Relaxed point defects in Pr2S2Se (I-42d)

Each is one defect in a periodic cell, named by the atoms that it adds and removes. Nearby atoms may have rearranged, and its site needn't be the most stable one. Unless it was free, the lattice is the bulk crystal's, which may come from another functional.

One interstitial Se atom (Pr32S32Se17, charge -1, atomic moments summing to 0.7 μB), loosely relaxed in r2SCAN:
81
Lattice="-8.7417 -8.7417 0 8.7417 -8.7417 0 4.3709 -4.3709 13.2678" pbc="T T T"
Se 4.359 -12.852 0.064
Se -0.684 -14.728 0.388
Se 0.713 -11.631 0.436
Se -0.662 -5.835 0.422
Se 0.769 -2.742 0.39
Pr 2.166 -14.421 1.042
Pr -2.133 -11.996 1.06
Pr 2.185 -5.458 1.068
Pr -2.023 -3.02 1.12
S -4.963 -11.619 1.763
S 5.02 -5.9 1.755
S -3.658 -6.204 2.059
S 3.738 -11.378 2.186
Pr 4.374 -8.668 2.342
Pr -4.346 -8.834 2.354
S 1.625 -16.916 2.841
S -1.561 -9.407 2.837
S 7.158 -9.334 2.84
S 1.6 -8.135 2.833
Pr -0.988 -15.296 3.335
Pr 1.054 -10.954 3.349
Pr -1.036 -6.592 3.307
Pr 1.075 -2.212 3.372
S 1.629 -13.808 3.789
S -1.582 -12.513 3.794
S 7.169 -12.464 3.826
S 1.632 -5.008 3.797
Pr -4.345 -13.134 4.326
Pr 4.398 -13.154 4.409
S -4.986 -10.358 4.86
S 5.015 -7.168 4.851
S 3.799 -10.243 5.001
S -3.767 -7.279 5.002
Pr 2.177 -7.606 5.547
Pr 2.166 -16.354 5.57
Pr -2.15 -9.908 5.553
Pr 6.609 -9.898 5.567
Se -0.673 -15.928 6.243
Se 0.677 -10.345 6.241
Se -0.662 -7.191 6.218
Se 9.444 -10.32 6.252
Se 2.81 -13.813 7.03
Se -2.785 -12.467 7.013
Se 5.949 -12.443 7.031
Se 2.808 -5.052 7.016
Pr 5.527 -15.292 7.722
Pr -5.487 -10.965 7.697
Pr 3.228 -10.969 7.72
Pr 5.508 -6.553 7.686
S -2.877 -9.374 8.281
S 2.899 -8.15 8.267
S 2.8 -16.879 8.405
S 5.987 -9.377 8.406
Pr 0.026 -17.48 8.927
Pr 0.002 -8.772 8.861
S 8.084 -14.717 9.42
S -0.593 -14.724 9.467
S 0.682 -11.519 9.49
S 9.374 -11.508 9.464
Pr -2.174 -12.092 9.923
Pr 6.576 -12.041 9.896
Pr 2.196 -5.438 9.922
Pr 2.186 -14.113 9.951
S 3.74 -20.29 10.412
S 4.95 -14.72 10.433
S 3.795 -11.498 10.45
S 5.015 -5.97 10.399
Pr 4.34 -17.523 10.926
Pr 4.453 -8.734 10.924
S 1.769 -8.113 11.141
S -1.737 -9.499 11.198
S 1.554 -16.862 11.505
S 7.248 -9.358 11.491
Pr 7.385 -15.126 12.108
Pr -1.061 -15.289 12.192
Pr 1.235 -10.911 12.24
Pr 9.872 -10.948 12.189
Se 10.215 -13.797 12.827
Se -1.499 -12.468 12.844
Se 1.616 -13.799 12.877
Se 7.134 -12.354 12.872

One interstitial Pr atom (Pr33S32Se16, charge +3), loosely relaxed in r2SCAN:
81
Lattice="-8.7417 -8.7417 0 8.7417 -8.7417 0 4.3709 -4.3709 13.2678" pbc="T T T"
Pr 0.02 -17.456 0.029
Se 0.674 -11.535 0.412
Se -0.642 -5.904 0.41
Se -0.664 -14.621 0.478
Se 0.695 -2.811 0.486
Pr 2.242 -14.146 1.1
Pr -2.171 -11.875 1.103
Pr 2.202 -5.564 1.099
Pr -2.211 -3.298 1.104
S -4.985 -11.532 1.799
S 3.762 -11.53 1.758
S -3.734 -5.916 1.76
S 5.017 -5.908 1.8
Pr -4.329 -8.732 2.316
Pr 4.365 -8.713 2.314
S 1.563 -16.877 2.724
S 7.213 -9.32 2.72
S -1.584 -9.347 2.834
S 1.619 -8.1 2.836
Pr -1.008 -6.546 3.344
Pr -1.032 -15.209 3.446
Pr 1.038 -10.903 3.353
Pr 1.067 -2.242 3.456
S 1.623 -13.735 3.813
S 7.153 -12.454 3.816
S -1.593 -12.432 3.816
S 1.633 -5.015 3.817
Pr -4.351 -13.086 4.363
Pr 4.388 -13.088 4.385
S -5.001 -10.269 4.894
S 3.784 -10.262 4.853
S -3.749 -7.176 4.853
S 5.034 -7.168 4.893
Pr 2.178 -16.334 5.564
Pr -2.141 -9.861 5.571
Pr 6.6 -9.848 5.563
Pr 2.177 -7.579 5.573
Se 0.702 -10.283 6.247
Se -0.672 -7.158 6.243
Se -0.656 -15.9 6.276
Se 9.43 -10.285 6.281
Se 2.822 -13.785 7.028
Se -2.795 -12.425 7.021
Se 5.953 -12.403 7.031
Se 2.831 -5.02 7.022
Pr 5.52 -15.258 7.701
Pr -5.48 -10.932 7.743
Pr 3.251 -10.933 7.696
Pr 5.516 -6.515 7.748
S 2.824 -16.852 8.413
S -2.817 -9.362 8.42
S 5.944 -9.336 8.414
S 2.851 -8.083 8.424
Pr 0.013 -17.462 8.914
Pr 0.015 -8.716 8.904
S -0.623 -14.694 9.48
S 8.105 -14.7 9.465
S 0.673 -11.476 9.466
S 9.402 -11.486 9.479
Pr -2.103 -12.032 9.847
Pr 2.209 -14.108 9.93
Pr 6.571 -12.072 9.931
Pr 2.138 -5.409 9.85
S 5.011 -14.689 10.439
S 3.765 -11.488 10.436
S 3.786 -20.28 10.573
S 4.986 -5.896 10.581
Pr 4.404 -17.431 10.976
Pr 4.378 -8.748 10.98
S 1.587 -16.845 11.524
S -1.534 -9.358 11.488
S 7.191 -9.346 11.522
S 1.572 -8.094 11.493
Pr -1.041 -15.325 12.189
Pr 7.554 -15.286 12.175
Pr 1.223 -10.909 12.181
Pr 9.814 -10.871 12.192
Se 10.3 -13.776 12.818
Se -1.519 -12.414 12.815
Se 1.568 -13.749 12.869
Se 7.208 -12.441 12.87

S in place of one Pr atom (Pr31S33Se16, charge +1), relaxed in r2SCAN:
80
Lattice="-8.7417 -8.7417 0 8.7417 -8.7417 0 4.3709 -4.3709 13.2678" pbc="T T T"
Se -0.49 -14.279 0.423
Se 0.476 -12.034 0.381
Se -0.63 -5.999 0.425
Se 0.659 -2.837 0.434
Pr 2.433 -14.259 1.035
Pr -2.24 -3.134 0.995
Pr -2.399 -11.891 1.116
Pr 2.133 -5.441 1.16
S 4.963 -5.94 1.691
S -5.099 -11.547 1.829
S 3.692 -11.52 1.792
S -3.655 -5.95 1.776
Pr 4.42 -8.766 2.291
Pr -4.395 -8.733 2.304
S 1.582 -16.848 2.82
S -1.607 -9.372 2.83
S 1.641 -8.123 2.758
S 7.151 -9.331 2.952
Pr -1.045 -6.531 3.339
Pr 0.965 -2.174 3.346
Pr -0.978 -15.275 3.421
Pr 1.021 -10.928 3.357
S 1.599 -13.737 3.729
S 7.097 -12.464 3.743
S -1.66 -12.488 3.78
S 1.573 -4.987 3.871
Pr 4.35 -13.068 4.312
Pr 4.337 -4.382 4.422
S -3.765 -7.184 4.818
S -5.007 -10.298 4.888
S 3.739 -10.268 4.893
S 4.979 -7.17 4.87
Pr 2.167 -16.367 5.552
Pr -2.19 -9.876 5.576
Pr 6.554 -9.887 5.621
Pr 2.151 -7.592 5.568
Se 0.649 -10.307 6.197
Se -0.678 -15.908 6.253
Se 9.391 -10.324 6.251
Se -0.682 -7.112 6.34
Se 2.731 -13.793 6.964
Se 5.911 -12.459 7.009
Se -2.823 -12.438 7.046
Se 2.768 -5.099 7.132
Pr 5.388 -15.283 7.641
Pr -5.552 -11.004 7.714
Pr 3.185 -10.967 7.69
Pr 5.483 -6.544 7.735
S 2.789 -16.902 8.352
S -2.815 -9.341 8.359
S 2.805 -8.171 8.392
S 5.937 -9.376 8.455
Pr 8.747 -8.773 8.924
Pr -0.009 -8.782 8.973
S 0.632 -11.537 9.424
S -0.678 -14.771 9.476
S 9.342 -11.55 9.461
S 8.06 -14.73 9.663
Pr 2.118 -14.131 9.897
Pr 6.473 -12.082 9.881
Pr -2.185 -12.064 9.976
Pr 2.2 -5.416 10.16
S 4.837 -14.669 10.285
S 3.759 -20.188 10.444
S 3.713 -11.508 10.432
S 4.992 -5.996 10.472
Pr 4.475 -17.425 10.802
Pr 4.396 -8.787 11
S -1.508 -9.493 11.419
S 1.589 -16.858 11.474
S 1.686 -8.153 11.479
S 7.194 -9.517 11.607
S 7.873 -14.869 11.749
Pr 9.907 -10.902 12.127
Pr -1.207 -15.292 12.193
Pr 1.183 -10.945 12.163
Se 7.395 -12.829 12.599
Se 1.533 -13.795 12.87
Se -1.574 -12.478 12.893
Se 10.896 -13.43 13.061

S in place of one Pr atom (Pr31S33Se16, charge +3), loosely relaxed in r2SCAN:
80
Lattice="-8.7417 -8.7417 0 8.7417 -8.7417 0 4.3709 -4.3709 13.2678" pbc="T T T"
Se -0.489 -14.242 0.423
Se 0.496 -12.036 0.38
Se -0.447 -5.544 0.464
Se 0.423 -3.327 0.466
Pr 2.399 -14.313 1.046
Pr 6.246 -11.762 1.008
Pr -2.369 -11.843 1.128
Pr 2.391 -5.567 1.26
S -3.632 -5.949 1.702
S -5.148 -11.564 1.752
S 3.595 -11.498 1.829
S 5.106 -5.963 1.754
Pr -4.413 -8.73 2.285
Pr 4.419 -8.752 2.365
S 1.635 -8.087 2.726
S 1.551 -16.889 2.806
S -1.594 -9.329 2.811
S 7.143 -9.363 2.969
Pr -0.985 -15.278 3.42
Pr 1.003 -10.928 3.371
Pr 0.927 -2.198 3.444
Pr -1.043 -6.506 3.459
S 1.588 -13.756 3.728
S 7.049 -12.466 3.698
S -1.652 -12.455 3.787
S 1.589 -4.992 3.877
Pr 4.32 -13.081 4.35
Pr 4.361 -4.364 4.473
S -3.765 -7.184 4.795
S -5.031 -10.301 4.87
S 3.71 -10.268 4.905
S 4.982 -7.171 4.895
Pr 2.157 -16.367 5.539
Pr -2.209 -9.879 5.559
Pr 6.52 -9.886 5.635
Pr 2.174 -7.595 5.582
Se 0.631 -10.277 6.199
Se -0.684 -15.929 6.253
Se 9.374 -10.347 6.263
Se -0.678 -7.087 6.339
Se 2.712 -13.801 6.968
Se 5.889 -12.459 7.014
Se -2.816 -12.433 7.044
Se 2.782 -5.101 7.14
Pr 5.368 -15.288 7.633
Pr -5.547 -11 7.729
Pr 3.151 -10.988 7.695
Pr 5.493 -6.523 7.748
S -2.814 -9.338 8.347
S 2.789 -16.89 8.352
S 5.948 -9.378 8.443
S 2.804 -8.183 8.376
Pr 8.758 -8.772 8.915
Pr -0.021 -8.787 8.95
S -0.65 -14.763 9.442
S 0.604 -11.556 9.382
S 8.078 -14.709 9.526
S 9.34 -11.547 9.474
Pr 2.141 -14.147 9.909
Pr 6.464 -12.075 9.882
Pr -2.209 -12.086 9.981
Pr 2.158 -5.417 10.2
S 4.878 -14.673 10.297
S 3.746 -20.198 10.457
S 3.688 -11.516 10.478
S 5.005 -6.013 10.52
Pr 4.483 -17.429 10.8
Pr 4.386 -8.789 10.822
S -1.503 -9.537 11.421
S 1.569 -16.821 11.491
S 1.688 -8.173 11.481
S 8.142 -14.78 11.621
S 7.175 -9.496 11.633
Pr -1.122 -15.336 12.104
Pr 1.086 -10.935 12.079
Pr 9.942 -10.879 12.11
Se 7.439 -12.849 12.589
Se 1.569 -13.736 12.873
Se -1.626 -12.553 12.896
Se 10.976 -13.39 13.111

S in place of one Pr atom (Pr31S33Se16, charge -1), loosely relaxed in r2SCAN:
80
Lattice="-8.7417 -8.7417 0 8.7417 -8.7417 0 4.3709 -4.3709 13.2678" pbc="T T T"
Se -0.759 -14.698 0.383
Se 0.676 -11.559 0.415
Se 0.608 -3.15 0.378
Se -0.823 -6.425 0.775
Pr -2.19 -11.984 1.011
Pr 2.054 -14.277 1.051
Pr -2.215 -3.306 1.149
Pr 2.088 -5.684 1.194
S -3.992 -5.775 1.63
S 3.769 -11.474 1.801
S -4.956 -11.428 1.775
S 4.958 -5.864 1.756
Pr 4.471 -8.726 2.305
Pr -4.263 -8.597 2.333
S -1.506 -7.417 2.662
S 1.64 -16.861 2.836
S -1.415 -9.507 2.792
S 7.23 -9.281 2.829
S 1.797 -8.192 2.826
Pr 1.205 -10.943 3.349
Pr 1.027 -2.205 3.305
Pr -1.012 -15.249 3.368
S -1.565 -12.32 3.739
S 1.642 -13.751 3.811
S 7.166 -12.38 3.832
S 1.735 -4.917 3.836
Pr 4.504 -13.165 4.336
Pr -4.338 -13.037 4.337
S 3.834 -10.356 4.881
S -4.929 -10.256 4.879
S 4.971 -7.145 4.857
S -3.833 -7.213 4.951
Pr 6.613 -9.92 5.52
Pr 1.998 -7.436 5.499
Pr 2.163 -16.34 5.574
Pr -2.115 -9.783 5.629
Se -0.677 -15.888 6.243
Se 0.719 -10.292 6.211
Se 9.459 -10.296 6.225
Se -0.744 -7.203 6.368
Se -2.75 -12.402 7.018
Se 2.801 -13.77 7.052
Se 5.973 -12.441 7.081
Se 2.823 -4.993 7.058
Pr 5.499 -6.502 7.645
Pr 5.493 -15.277 7.723
Pr -5.478 -10.915 7.69
Pr 3.256 -10.94 7.67
S 2.792 -16.856 8.436
S -2.846 -9.376 8.445
S 5.927 -9.323 8.354
S 2.798 -8.09 8.352
Pr -0.002 -8.718 8.906
Pr 8.726 -8.744 8.918
S -0.626 -14.735 9.509
S 0.604 -11.509 9.459
S 9.351 -11.503 9.467
S 8.139 -14.707 9.557
Pr 2.171 -14.113 9.939
Pr -2.196 -12.094 9.948
Pr 2.182 -5.345 9.944
Pr 6.549 -12.105 9.975
S 3.73 -20.244 10.427
S 4.994 -5.951 10.406
S 4.973 -14.709 10.458
S 3.75 -11.439 10.48
Pr 4.39 -8.684 10.808
Pr 4.348 -17.481 10.984
S 1.507 -16.887 11.488
S -1.584 -9.371 11.486
S 7.133 -9.407 11.511
S 1.624 -8.224 11.536
Pr -1.171 -15.321 12.238
Pr 7.608 -15.308 12.241
Pr 1.021 -10.962 12.2
Pr 9.836 -10.972 12.202
Se 1.564 -13.78 12.851
Se 10.352 -13.831 12.874
Se -1.638 -12.486 12.854
Se 7.194 -12.474 12.864

S in place of one Pr atom (Pr31S33Se16, charge -3), loosely relaxed in r2SCAN:
80
Lattice="-8.7417 -8.7417 0 8.7417 -8.7417 0 4.3709 -4.3709 13.2678" pbc="T T T"
Se -0.595 -14.611 0.44
Se 0.683 -11.42 0.384
Se -0.644 -5.963 0.417
Se 0.656 -2.821 0.444
Pr 2.243 -14.002 0.96
Pr -2.261 -3.189 0.998
Pr -2.114 -11.959 1.073
Pr 2.209 -5.471 1.101
S -3.766 -5.926 1.738
S -4.988 -11.552 1.804
S 5.063 -5.87 1.842
S 3.744 -11.545 1.881
Pr 4.374 -8.756 2.241
Pr -4.423 -8.733 2.286
S -1.647 -9.355 2.835
S 1.57 -16.927 2.889
S 7.126 -9.355 2.949
S 1.593 -8.115 2.883
Pr -0.992 -15.283 3.31
Pr 1.029 -10.918 3.264
Pr -1.021 -6.557 3.273
Pr 0.951 -2.212 3.344
S 1.599 -13.752 3.741
S -1.601 -12.465 3.835
S 7.107 -12.506 3.755
S 1.608 -4.997 3.84
Pr 4.344 -13.074 4.329
Pr 4.374 -4.375 4.379
S -3.827 -7.189 4.807
S -5.002 -10.323 4.909
S 3.741 -10.27 4.925
S 4.954 -7.176 4.892
Pr 2.112 -16.385 5.584
Pr -2.172 -9.918 5.554
Pr 6.543 -9.871 5.631
Pr 2.156 -7.619 5.597
Se 0.663 -10.351 6.242
Se -0.721 -7.209 6.172
Se -0.707 -15.909 6.252
Se 9.378 -10.359 6.27
Se 2.725 -13.805 6.991
Se -2.808 -12.446 7.072
Se 5.901 -12.426 7.071
Se 2.768 -5.087 7.109
Pr 5.398 -15.3 7.614
Pr -5.533 -10.995 7.747
Pr 3.249 -10.992 7.733
Pr 5.449 -6.532 7.742
S -2.854 -9.351 8.343
S 2.754 -16.919 8.382
S 5.906 -9.309 8.417
S 2.789 -8.196 8.399
Pr -0.026 -8.867 8.918
S 8.061 -14.86 9.002
Pr 8.702 -8.787 8.975
S -0.68 -14.76 9.506
S 0.641 -11.596 9.471
S 9.348 -11.547 9.538
Pr 2.132 -14.158 9.932
Pr -2.215 -12.093 10.026
Pr 2.005 -5.457 10.141
Pr 6.627 -12.388 10.173
S 4.85 -14.745 10.263
S 3.765 -20.186 10.458
S 3.774 -11.56 10.455
S 4.929 -5.979 10.464
Pr 4.484 -17.428 11.005
Pr 4.413 -8.79 10.973
S 8.076 -14.57 11.067
S -1.514 -9.498 11.38
S 1.608 -16.882 11.501
S 7.211 -9.309 11.531
S 1.678 -8.218 11.466
Pr -1.187 -15.266 12.246
Pr 1.157 -10.958 12.193
Pr 9.946 -10.956 12.274
Se 1.536 -13.803 12.865
Se -1.606 -12.427 12.937
Se 10.727 -13.631 13.047
Se 7.322 -12.308 13.051

S in place of one Pr atom (Pr31S33Se16, charge -5), loosely relaxed in r2SCAN:
80
Lattice="-8.7417 -8.7417 0 8.7417 -8.7417 0 4.3709 -4.3709 13.2678" pbc="T T T"
Se -0.619 -14.723 0.366
Se 0.693 -11.532 0.443
Se 0.685 -2.827 0.391
Se -0.664 -5.984 0.465
Pr 2.194 -14.289 1.038
Pr -2.161 -11.96 1.091
Pr 2.18 -5.557 1.1
Pr -2.138 -3.231 1.064
S -4.997 -11.589 1.743
S -3.739 -5.955 1.741
S 3.789 -11.559 1.775
S 5.014 -5.967 1.753
Pr -4.383 -8.791 2.185
Pr 4.393 -8.754 2.319
S 1.652 -16.893 2.808
S -1.626 -9.394 2.832
S 7.118 -9.422 2.85
S 1.623 -8.139 2.879
Pr -1.058 -15.326 3.202
Pr 1.043 -10.95 3.337
Pr -1.037 -6.588 3.342
Pr 1.071 -2.218 3.283
S 1.646 -13.733 3.735
S -1.603 -12.527 3.827
S 7.118 -12.547 3.781
S 1.612 -5.008 3.825
Pr 4.374 -13.133 4.346
Pr 4.383 -4.417 4.429
S -3.731 -7.207 4.823
S -4.995 -10.328 4.851
S 3.752 -10.334 4.877
S 5.028 -7.21 4.886
Pr 2.207 -16.467 5.585
Pr -2.192 -9.913 5.596
Pr 2.226 -7.591 5.625
Pr 6.591 -9.837 5.655
Se -0.557 -15.888 5.924
Se 9.38 -10.382 6.095
Se 0.654 -10.323 6.189
Se -0.667 -7.164 6.214
Se 2.775 -13.829 6.996
Se 5.929 -12.461 7.02
Se 2.698 -5.055 7
Se -2.949 -12.401 7.078
Pr 5.484 -15.276 7.737
Pr -5.755 -11.005 7.731
Pr 3.184 -10.953 7.796
Pr 6.288 -6.624 8.017
S 3.055 -16.946 8.309
S 5.687 -9.452 8.375
S -2.711 -9.294 8.394
S 2.714 -8.12 8.418
Pr 0.009 -8.642 8.929
S -0.285 -16.602 9.329
S 9.391 -11.682 9.446
S 8.074 -14.696 9.512
S -0.741 -13.786 9.514
S 0.709 -11.207 9.464
Pr 1.852 -14.746 9.683
Pr 6.589 -11.943 9.9
Pr 2.2 -5.443 9.906
Pr -2.228 -11.697 9.987
S 3.698 -20.23 10.429
S 4.907 -14.709 10.418
S 4.96 -6.071 10.448
S 3.767 -11.497 10.491
Pr 4.372 -17.431 10.983
Pr 4.373 -8.788 11
S -1.567 -9.262 11.535
S 7.056 -9.506 11.649
S 1.559 -8.138 11.561
S 1.729 -16.982 11.682
Pr -1.135 -15.403 11.8
Pr 9.865 -10.962 12.071
Pr 7.602 -15.24 12.212
Pr 1.247 -11.042 12.154
Se 1.557 -13.902 12.744
Se -1.521 -12.426 12.821
Se 10.327 -13.787 12.868
Se 7.158 -12.47 12.893

S in place of one Pr atom (Pr31S33Se16, charge -2, atomic moments summing to 0.6 μB), loosely relaxed in r2SCAN:
80
Lattice="-8.7417 -8.7417 0 8.7417 -8.7417 0 4.3709 -4.3709 13.2678" pbc="T T T"
Se -0.616 -14.644 0.416
Se 0.667 -11.506 0.385
Se -0.634 -5.975 0.416
Se 0.618 -2.794 0.43
Pr 2.247 -14.059 0.976
Pr -2.273 -3.254 1.038
Pr -2.142 -11.956 1.081
Pr 2.202 -5.472 1.109
S -3.755 -5.93 1.737
S -5.013 -11.551 1.796
S 5.051 -5.868 1.843
S 3.744 -11.542 1.879
Pr -4.42 -8.737 2.286
Pr 4.349 -8.748 2.315
S -1.646 -9.37 2.833
S 1.568 -16.908 2.871
S 7.121 -9.364 2.918
S 1.578 -8.124 2.887
Pr -0.998 -15.284 3.32
Pr 1.021 -10.94 3.276
Pr -1.029 -6.565 3.284
Pr 0.965 -2.207 3.339
S 1.6 -13.757 3.751
S -1.606 -12.473 3.834
S 7.116 -12.511 3.776
S 1.603 -4.999 3.838
Pr 4.347 -13.077 4.335
Pr 4.366 -4.374 4.379
S -3.815 -7.192 4.808
S -5.005 -10.317 4.897
S 3.741 -10.273 4.934
S 4.957 -7.176 4.897
Pr 2.124 -16.374 5.574
Pr -2.175 -9.92 5.558
Pr 6.549 -9.876 5.624
Pr 2.151 -7.622 5.602
Se -0.704 -15.911 6.247
Se 0.664 -10.353 6.241
Se -0.717 -7.21 6.189
Se 9.384 -10.348 6.261
Se 2.739 -13.801 6.994
Se -2.815 -12.447 7.066
Se 5.907 -12.426 7.077
Se 2.77 -5.078 7.097
Pr 5.406 -15.302 7.621
Pr -5.529 -10.976 7.736
Pr 3.249 -10.988 7.739
Pr 5.458 -6.537 7.741
S 2.767 -16.907 8.38
S -2.85 -9.356 8.354
S 5.916 -9.316 8.418
S 2.793 -8.185 8.4
Pr -0.018 -8.875 8.929
S 8.106 -14.859 9.025
Pr 8.707 -8.772 8.959
S -0.677 -14.753 9.5
S 0.654 -11.601 9.467
S 9.352 -11.533 9.524
Pr 2.149 -14.16 9.936
Pr -2.206 -12.086 10.015
Pr 6.625 -12.361 10.148
Pr 2.064 -5.432 10.072
S 4.881 -14.742 10.28
S 3.751 -20.206 10.45
S 3.779 -11.557 10.461
S 4.936 -5.969 10.464
Pr 4.489 -17.438 10.997
Pr 4.405 -8.787 10.968
S 8.12 -14.53 11.084
S -1.509 -9.502 11.39
S 1.607 -16.851 11.485
S 7.209 -9.316 11.546
S 1.684 -8.204 11.479
Pr -1.192 -15.254 12.236
Pr 1.163 -10.96 12.182
Pr 9.906 -10.866 12.242
Se 1.535 -13.802 12.872
Se -1.602 -12.429 12.934
Se 10.575 -13.608 13.048
Se 7.36 -12.344 13.052

S in place of one Pr atom (Pr31S33Se16, charge -4, atomic moments summing to 0.6 μB), loosely relaxed in r2SCAN:
80
Lattice="-8.7417 -8.7417 0 8.7417 -8.7417 0 4.3709 -4.3709 13.2678" pbc="T T T"
Se -0.629 -14.733 0.378
Se 0.694 -11.553 0.437
Se 0.686 -2.819 0.371
Se -0.658 -5.976 0.453
Pr 2.187 -14.296 1.052
Pr -2.16 -11.973 1.072
Pr 2.182 -5.553 1.09
Pr -2.141 -3.236 1.057
S -4.994 -11.576 1.707
S 3.787 -11.564 1.776
S -3.745 -5.968 1.751
S 5.007 -5.969 1.777
Pr -4.391 -8.789 2.227
Pr 4.392 -8.762 2.32
S 1.636 -16.877 2.826
S -1.624 -9.39 2.816
S 7.122 -9.414 2.859
S 1.625 -8.138 2.874
Pr -1.05 -15.322 3.24
Pr 1.041 -10.948 3.339
Pr -1.027 -6.587 3.338
Pr 1.062 -2.209 3.279
S 1.641 -13.73 3.757
S -1.603 -12.515 3.812
S 7.127 -12.542 3.778
S 1.615 -5.001 3.821
Pr 4.382 -13.135 4.352
Pr 4.379 -4.401 4.394
S -4.998 -10.325 4.843
S -3.74 -7.211 4.848
S 3.757 -10.333 4.883
S 5.021 -7.197 4.919
Pr 2.178 -16.444 5.606
Pr -2.185 -9.902 5.576
Pr 2.211 -7.608 5.616
Pr 6.601 -9.862 5.659
Se -0.596 -15.885 6.004
Se 9.394 -10.381 6.108
Se 0.659 -10.327 6.209
Se -0.666 -7.173 6.227
Se 2.79 -13.833 7.021
Se 5.937 -12.479 7.024
Se -2.942 -12.376 7.033
Se 2.792 -5.089 7.031
Pr 5.498 -15.293 7.746
Pr -5.72 -10.983 7.736
Pr 3.201 -10.968 7.786
Pr 5.962 -6.588 7.85
S 3.024 -16.925 8.349
S 5.705 -9.457 8.371
S -2.713 -9.328 8.403
S 2.735 -8.134 8.419
Pr 0.016 -8.679 8.944
S -0.664 -13.929 9.267
S -0.431 -16.325 9.36
S 9.403 -11.658 9.448
S 8.096 -14.716 9.509
S 0.671 -11.291 9.484
Pr 1.983 -14.657 9.779
Pr 6.605 -11.964 9.902
Pr 2.2 -5.438 9.922
Pr -2.212 -11.818 9.958
S 3.706 -20.254 10.434
S 4.946 -14.726 10.439
S 5.018 -6.018 10.43
S 3.764 -11.507 10.485
Pr 4.388 -17.486 10.979
Pr 4.374 -8.777 10.973
S -1.554 -9.308 11.534
S 1.565 -8.136 11.545
S 1.72 -16.973 11.644
S 7.081 -9.48 11.633
Pr -1.139 -15.351 11.892
Pr 9.855 -10.945 12.093
Pr 7.596 -15.256 12.211
Pr 1.231 -11.013 12.166
Se 1.561 -13.879 12.746
Se -1.528 -12.446 12.821
Se 10.323 -13.785 12.869
Se 7.162 -12.473 12.889

Se in place of one Pr atom (Pr31S32Se17, charge +1), loosely relaxed in r2SCAN:
80
Lattice="-8.7417 -8.7417 0 8.7417 -8.7417 0 4.3709 -4.3709 13.2678" pbc="T T T"
Se 0.69 -11.523 0.348
Se -0.67 -14.709 0.364
Se 0.624 -2.83 0.427
Se -0.649 -6.039 0.457
Pr 2.193 -14.156 0.978
Pr -2.138 -11.97 1.025
Pr -2.216 -3.375 1.12
Pr 2.136 -5.454 1.176
S 4.949 -5.987 1.735
S -5.012 -11.588 1.773
S 3.765 -11.494 1.817
S -3.765 -5.919 1.75
Pr -4.388 -8.755 2.261
Pr 4.357 -8.76 2.44
S 1.582 -16.88 2.806
S 7.115 -9.38 2.826
S 1.61 -8.083 2.827
S -1.619 -9.35 2.852
Pr 0.981 -10.921 3.244
Pr -1.005 -15.302 3.279
Pr 1.007 -2.182 3.328
Pr -1.046 -6.566 3.39
S 1.578 -13.732 3.725
S -1.621 -12.502 3.76
S 7.119 -12.513 3.834
S 1.589 -4.974 3.874
Pr -4.353 -13.102 4.349
Pr 4.314 -13.083 4.319
S -4.993 -10.298 4.849
S -3.792 -7.188 4.796
S 3.744 -10.271 4.916
S 4.954 -7.177 4.899
Pr 2.118 -16.345 5.512
Pr -2.167 -9.878 5.584
Pr 6.573 -9.9 5.577
Pr 2.119 -7.572 5.606
Se -0.7 -15.933 6.209
Se 0.654 -10.261 6.209
Se 9.405 -10.335 6.232
Se -0.711 -7.06 6.425
Se 2.693 -13.769 6.956
Se 5.887 -12.469 7.018
Se -2.791 -12.424 7.038
Se 2.829 -5.029 7.045
Pr 5.295 -15.307 7.607
Pr -5.499 -10.906 7.685
Pr 3.165 -10.948 7.697
Pr 5.556 -6.538 7.709
S 2.781 -16.861 8.349
S 5.935 -9.375 8.429
S -2.842 -9.327 8.39
S 2.801 -8.115 8.427
Pr 8.754 -8.761 8.882
Pr -0.025 -8.774 8.994
S 0.628 -11.525 9.431
S 9.371 -11.527 9.448
S -0.658 -14.769 9.469
Pr 6.473 -12.072 9.848
S 8.234 -14.695 9.869
Pr 2.145 -14.128 9.91
Pr 2.354 -5.346 9.878
Pr -2.184 -12.064 9.975
S 4.904 -14.662 10.265
S 3.747 -20.226 10.423
S 3.717 -11.497 10.435
S 5.026 -6.002 10.472
Pr 4.492 -17.394 10.983
Pr 4.373 -8.782 11.02
S 1.564 -16.873 11.447
S -1.517 -9.474 11.426
S 1.629 -8.192 11.528
S 7.168 -9.538 11.604
Se 8.262 -14.811 12.143
Pr 9.915 -10.864 12.14
Pr -1.171 -15.297 12.21
Pr 1.121 -10.981 12.19
Se 7.288 -12.644 12.661
Se 1.546 -13.819 12.852
Se 10.395 -13.814 12.915
Se -1.584 -12.472 12.88
